Relaxed structures: I41/amd ScPO4(110) on C2/c Nb2O5(100)

2 cells of ScPO4(110) on 2 of Nb2O5(100), with [1-1-1] along [001]; the film is strained by +3.9% and −3.4% in the plane and −0.1% along its normal. The learned potential PET-MAD placed the film on the substrate, for up to three pairs of terminations. DFT then relaxed up to 6 Å on each side of the interface, with the rest of the substrate held and the rest of the film rigid, and the same atoms of each slab alone.

The interface (24 Nb, 124 O, 16 P and 16 Sc atoms), relaxed in r2SCAN+rVV10:
180
Lattice="0 5.5447 0 -9.7361 0 0 0 0 50.4" pbc="T T F"
O -5.008 2.349 6.635
O -0.14 2.349 6.635
O -9.595 5.122 6.638
O -4.726 5.122 6.638
Nb -5.954 0.767 7.436
Nb -1.086 0.767 7.436
O -7.405 2.125 7.42
O -2.537 2.125 7.42
Nb -8.659 3.539 7.435
Nb -3.791 3.539 7.435
O -7.199 4.896 7.418
O -2.331 4.896 7.418
O -5.383 0.87 9.227
O -0.515 0.87 9.227
O -9.223 3.641 9.228
O -4.355 3.641 9.228
O -7.583 0.005 10.564
O -2.716 0.005 10.564
O -7.022 2.777 10.563
O -2.154 2.777 10.563
Nb -6.051 1.32 10.965
Nb -1.183 1.32 10.965
Nb -8.552 4.093 10.965
Nb -3.684 4.093 10.965
O -9.384 2.2 11.77
O -4.516 2.2 11.77
O -5.22 4.972 11.77
O -0.352 4.972 11.77
O -6.95 1.142 12.862
O -2.082 1.142 12.862
O -7.654 3.915 12.862
O -2.786 3.915 12.862
Nb -8.477 2.033 13.678
Nb -3.609 2.033 13.678
Nb -6.127 4.805 13.678
Nb -1.259 4.805 13.678
O -9.46 0.571 14.06
O -4.592 0.571 14.06
O -5.144 3.344 14.06
O -0.276 3.344 14.06
O -7.788 2.5 15.399
O -2.92 2.5 15.399
O -6.816 5.272 15.399
O -1.948 5.272 15.399
O -5.144 1.657 16.739
O -0.276 1.657 16.739
O -9.46 4.429 16.739
O -4.592 4.429 16.739
Nb -6.127 0.195 17.121
Nb -1.259 0.195 17.121
Nb -8.477 2.967 17.121
Nb -3.609 2.967 17.121
O -7.654 1.086 17.936
O -2.786 1.086 17.936
O -6.95 3.858 17.936
O -2.082 3.858 17.936
O -5.223 0.027 19.024
O -0.363 0.032 19.041
O -4.523 2.809 19.014
O -9.38 2.799 19.061
Nb -3.68 0.92 19.794
Nb -6.064 3.685 19.825
Nb -8.57 0.921 19.88
Nb -1.174 3.709 19.882
O -7.029 2.221 20.229
O -2.141 2.226 20.244
O -7.57 4.988 20.216
O -2.753 4.992 20.227
O -4.396 1.463 21.492
O -5.38 4.101 21.576
O -0.61 4.221 21.61
O -9.136 1.206 21.651
Nb -3.755 1.557 23.243
O -7.191 2.546 23.215
O -2.307 0.476 23.294
O -2.76 3.254 23.262
Nb -5.901 4.182 23.372
Nb -8.534 1.36 23.485
Nb -1.163 4.23 23.468
O -7.431 5.243 23.551
O -4.85 0.109 23.83
O -0.127 2.727 23.773
O -4.972 2.845 24.448
O -0.075 5.53 24.457
O -8.463 1.596 25.676
O -1.44 3.984 25.681
O -5.975 1.052 25.987
O -3.929 4.525 26.019
Sc -0.086 0.002 26.582
P -7.288 1.357 26.638
P -2.611 4.202 26.646
Sc -4.952 2.782 26.7
O -7.007 2.661 27.429
O -2.893 2.882 27.415
O -7.833 0.182 27.481
O -2.062 5.363 27.508
O -0.478 1.575 28.021
O -9.421 3.979 28.022
O -4.526 1.222 28.164
O -5.383 4.328 28.171
Sc -2.508 1.381 28.943
P -0.085 2.777 28.882
Sc -7.398 4.171 28.945
P -4.955 0.005 28.986
O -8.574 2.524 29.743
O -1.334 3.031 29.737
O -6.217 0.277 29.812
O -3.695 5.281 29.817
O -1.339 0.258 30.404
O -3.691 2.526 30.414
O -6.219 3.026 30.416
O -8.571 5.295 30.402
P -0.086 0.003 31.248
P -4.954 2.775 31.248
Sc -7.39 1.391 31.257
Sc -2.522 4.163 31.257
O -9.427 1.214 32.092
O -5.352 1.563 32.091
O -4.559 3.987 32.092
O -0.483 4.335 32.091
O -2.92 0.179 32.732
O -2.122 2.599 32.729
O -7.788 2.951 32.732
O -6.99 5.371 32.729
Sc -4.954 0.005 33.566
P -2.521 1.39 33.575
Sc -0.086 2.778 33.566
P -7.389 4.162 33.575
O -1.264 1.119 34.408
O -3.778 1.661 34.407
O -6.132 3.891 34.408
O -8.646 4.433 34.407
O -6.132 1.122 35.049
O -8.644 1.657 35.047
O -1.264 3.894 35.049
O -3.776 4.43 35.047
Sc -0.088 0.005 35.892
P -7.388 1.389 35.882
Sc -4.956 2.777 35.892
P -2.52 4.161 35.882
O -7.786 0.177 36.725
O -6.993 2.601 36.726
O -2.917 2.949 36.725
O -2.125 5.373 36.726
O -4.556 1.213 37.363
O -0.486 1.565 37.366
O -9.424 3.985 37.363
O -5.354 4.337 37.366
P -4.955 0.004 38.209
Sc -2.52 1.391 38.2
P -0.087 2.776 38.209
Sc -7.388 4.164 38.2
O -6.208 0.251 39.057
O -8.569 2.529 39.056
O -1.34 3.023 39.057
O -3.701 5.302 39.056
O -1.344 0.241 39.655
O -3.696 2.538 39.659
O -6.212 3.014 39.655
O -8.564 5.311 39.659
P -0.087 0.004 40.487
P -4.955 2.776 40.487
Sc -7.39 1.393 40.558
Sc -2.522 4.165 40.558
O -9.453 1.228 41.331
O -5.329 1.555 41.334
O -4.585 4.001 41.331
O -0.461 4.327 41.334
O -2.808 0.134 42.064
O -2.239 2.654 42.072
O -7.676 2.906 42.064
O -7.107 5.426 42.072
Sc -4.955 0.004 42.687
Sc -0.087 2.776 42.687
P -2.522 1.391 42.963
P -7.39 4.163 42.963
O -3.83 1.416 43.758
O -1.212 1.359 43.752
O -6.08 4.131 43.752
O -8.698 4.189 43.758

The strained slab of I41/amd ScPO4(110) alone (64 O, 16 P and 16 Sc atoms), relaxed in r2SCAN+rVV10:
96
Lattice="0 5.5447 0 -9.7361 0 0 0 0 32" pbc="T T F"
O -8.697 1.418 6.984
O -6.077 1.35 6.986
O -1.21 4.122 6.985
O -3.829 4.191 6.984
P -7.388 1.385 7.776
P -2.52 4.157 7.776
Sc -4.954 2.772 8.036
Sc -0.086 5.544 8.036
O -7.674 0.125 8.668
O -7.103 2.646 8.666
O -2.806 2.898 8.668
O -2.235 5.418 8.667
O -4.575 1.223 9.402
O -0.465 1.549 9.401
O -9.443 3.995 9.402
O -5.333 4.321 9.401
Sc -2.52 1.385 10.186
P -0.086 2.771 10.245
Sc -7.388 4.158 10.186
P -4.954 5.544 10.245
O -6.213 0.239 11.077
O -8.562 2.53 11.076
O -1.345 3.011 11.076
O -3.695 5.303 11.075
O -1.341 0.243 11.672
O -3.697 2.526 11.673
O -6.209 3.015 11.672
O -8.565 5.298 11.673
Sc -7.388 1.386 12.529
P -4.953 2.77 12.52
Sc -2.52 4.158 12.529
P -0.085 5.543 12.52
O -9.425 1.21 13.363
O -5.35 1.558 13.362
O -4.557 3.982 13.363
O -0.482 4.331 13.362
O -2.918 0.174 14.004
O -2.12 2.594 14.001
O -7.786 2.946 14.004
O -6.988 5.367 14.001
Sc -4.952 0 14.838
P -2.519 1.385 14.847
Sc -0.084 2.773 14.838
P -7.388 4.157 14.847
O -1.263 1.114 15.679
O -3.776 1.656 15.679
O -6.131 3.886 15.679
O -8.645 4.428 15.679
O -6.13 1.117 16.32
O -8.643 1.653 16.319
O -1.262 3.889 16.32
O -3.775 4.425 16.319
Sc -0.086 0 17.163
P -7.387 1.384 17.154
Sc -4.954 2.772 17.163
P -2.519 4.156 17.154
O -7.784 0.172 17.996
O -6.991 2.596 17.997
O -2.916 2.944 17.996
O -2.123 5.368 17.997
O -4.554 1.208 18.635
O -0.484 1.56 18.637
O -9.422 3.98 18.635
O -5.352 4.332 18.637
Sc -2.518 1.387 19.472
P -0.086 2.771 19.481
Sc -7.386 4.159 19.472
P -4.954 5.543 19.481
O -6.207 0.246 20.329
O -8.568 2.524 20.328
O -1.339 3.018 20.329
O -3.7 5.297 20.328
O -1.342 0.236 20.927
O -3.695 2.534 20.93
O -6.21 3.009 20.927
O -8.563 5.306 20.93
Sc -7.388 1.388 21.83
P -4.954 2.772 21.759
Sc -2.521 4.16 21.83
P -0.085 5.544 21.759
O -9.452 1.224 22.603
O -5.327 1.55 22.606
O -4.584 3.996 22.603
O -0.459 4.322 22.606
O -2.807 0.129 23.335
O -2.237 2.649 23.344
O -7.675 2.901 23.335
O -7.105 5.421 23.344
Sc -0.086 2.771 23.959
Sc -4.954 5.544 23.959
P -2.521 1.386 24.235
P -7.389 4.158 24.235
O -3.828 1.412 25.03
O -1.21 1.354 25.024
O -6.078 4.126 25.024
O -8.696 4.184 25.03
